Relaxed crystal structures

Ni4Zn3Ge (C2/m), relaxed in r2SCAN:
{"group": "C2/m", "cell": {"a": 7.653, "b": 6.407, "c": 7.653, "beta": 89.82}, "sites": [["Ni", "8j", 0.8756, 0.2309, 0.1194], ["Ni", "8j", 0.1244, 0.2404, 0.37], ["Ge", "4i", 0.1385, 0, 0.1312], ["Zn", "4i", 0.6131, 0, 0.1279], ["Zn", "4i", 0.8661, 0, 0.3799], ["Zn", "4i", 0.3825, 0, 0.379]]}

Ni4Zn3Sn (C2/m), relaxed in r2SCAN:
{"group": "C2/m", "cell": {"a": 8.576, "b": 5.527, "c": 8.484, "beta": 92.02}, "sites": [["Ni", "8j", 0.905, 0.2522, 0.136], ["Ni", "8j", 0.1468, 0.2523, 0.3804], ["Sn", "4i", 0.1523, 0, 0.1241], ["Zn", "4i", 0.6453, 0, 0.1322], ["Zn", "4i", 0.8919, 0, 0.3803], ["Zn", "4i", 0.3969, 0, 0.3816]]}

Ni8Zn6SnGe (C2/m), relaxed in r2SCAN:
{"group": "C2/m", "cell": {"a": 8.457, "b": 5.492, "c": 16.734, "beta": 91.21}, "sites": [["Ni", "8j", 0.9011, 0.2526, 0.0715], ["Ni", "8j", 0.1377, 0.2564, 0.1928], ["Ni", "8j", 0.8421, 0.2408, 0.3187], ["Ni", "8j", 0.101, 0.2404, 0.4398], ["Sn", "4i", 0.1487, 0, 0.0627], ["Ge", "4i", 0.8486, 0, 0.4382], ["Zn", "4i", 0.6425, 0, 0.0659], ["Zn", "4i", 0.8853, 0, 0.1947], ["Zn", "4i", 0.3851, 0, 0.1974], ["Zn", "4i", 0.102, 0, 0.3131], ["Zn", "4i", 0.5901, 0, 0.3159], ["Zn", "4i", 0.3604, 0, 0.4378]]}

Ni4Zn3Sn (Pmmn), relaxed in r2SCAN:
{"group": "Pmmn", "origin": 2, "cell": {"a": 4.15, "b": 5.75, "c": 8.403}, "sites": [["Sn", "2a", 0.25, 0.25, 0.1173], ["Zn", "2b", 0.25, 0.75, 0.1315], ["Zn", "2a", 0.25, 0.25, 0.6141], ["Zn", "2b", 0.25, 0.75, 0.6128], ["Ni", "4e", 0.25, 0.4929, 0.8537], ["Ni", "4e", 0.25, 0.5019, 0.3764]]}

Ni12Zn9Sn2Ge (Cm), relaxed in r2SCAN:
{"group": "Cm", "cell": {"a": 8.516, "b": 5.494, "c": 12.645, "beta": 95.14}, "sites": [["Sn", "2a", 0.151, 0, 0.083], ["Zn", "2a", 0.6469, 0, 0.0884], ["Ni", "4b", 0.9056, 0.2543, 0.0898], ["Zn", "2a", 0.899, 0, 0.2522], ["Zn", "2a", 0.3946, 0, 0.255], ["Ni", "4b", 0.149, 0.2588, 0.2595], ["Ge", "2a", 0.6279, 0, 0.4184], ["Zn", "2a", 0.128, 0, 0.4168], ["Ni", "4b", 0.8781, 0.2488, 0.4178], ["Zn", "2a", 0.8651, 0, 0.5829], ["Zn", "2a", 0.3544, 0, 0.5809], ["Ni", "4b", 0.1095, 0.2561, 0.5761], ["Zn", "2a", 0.0869, 0, 0.7409], ["Zn", "2a", 0.5794, 0, 0.739], ["Ni", "4b", 0.8304, 0.2508, 0.7418], ["Sn", "2a", 0.835, 0, 0.9151], ["Zn", "2a", 0.3414, 0, 0.9092], ["Ni", "4b", 0.0821, 0.2517, 0.9051]]}

Ni12Zn9Sn2Ge (Pmm2), relaxed in r2SCAN:
{"group": "Pmm2", "cell": {"a": 4.021, "b": 6.039, "c": 12.113}, "sites": [["Sn", "1a", 0, 0, 0.081], ["Zn", "1b", 0, 0.5, 0.086], ["Ni", "2h", 0.5, 0.2553, 0.0854], ["Zn", "1c", 0.5, 0, 0.2571], ["Zn", "1d", 0.5, 0.5, 0.2444], ["Ni", "2g", 0, 0.2587, 0.257], ["Ge", "1b", 0, 0.5, 0.4147], ["Zn", "1a", 0, 0, 0.4136], ["Ni", "2h", 0.5, 0.265, 0.4148], ["Zn", "1c", 0.5, 0, 0.5727], ["Zn", "1d", 0.5, 0.5, 0.5839], ["Ni", "2g", 0, 0.2543, 0.5719], ["Zn", "1a", 0, 0, 0.7346], ["Zn", "1b", 0, 0.5, 0.7352], ["Ni", "2h", 0.5, 0.2415, 0.7378], ["Sn", "1d", 0.5, 0.5, 0.9101], ["Zn", "1c", 0.5, 0, 0.9048], ["Ni", "2g", 0, 0.2389, 0.9002]]}

Ni12Zn9Sn2Ge (P-3m1), relaxed in r2SCAN:
{"group": "P-3m1", "cell": {"a": 8.211, "c": 5.042}, "sites": [["Ge", "1a", 0, 0, 0], ["Zn", "3e", 0.5, 0, 0], ["Ni", "1b", 0, 0, 0.5], ["Ni", "3f", 0.5, 0, 0.5], ["Sn", "2d", "1/3", "2/3", 0.3193], ["Zn", "6i", 0.8337, 0.1663, 0.3396], ["Ni", "2d", "1/3", "2/3", 0.8211], ["Ni", "6i", 0.8406, 0.1594, 0.8436]]}

Ni12Zn9Sn2Ge (Pmmm), relaxed in r2SCAN:
{"group": "Pmmm", "cell": {"a": 3.96, "b": 6.239, "c": 11.9}, "sites": [["Ge", "1a", 0, 0, 0], ["Zn", "1e", 0, 0.5, 0], ["Ni", "2o", 0.5, 0.2177, 0], ["Sn", "2t", 0.5, 0.5, 0.1658], ["Zn", "2s", 0.5, 0, 0.1797], ["Ni", "4u", 0, 0.231, 0.1663], ["Zn", "2q", 0, 0, 0.3376], ["Zn", "2r", 0, 0.5, 0.3403], ["Ni", "4v", 0.5, 0.25, 0.3399], ["Zn", "1d", 0.5, 0, 0.5], ["Zn", "1h", 0.5, 0.5, 0.5], ["Ni", "2n", 0, 0.2474, 0.5]]}
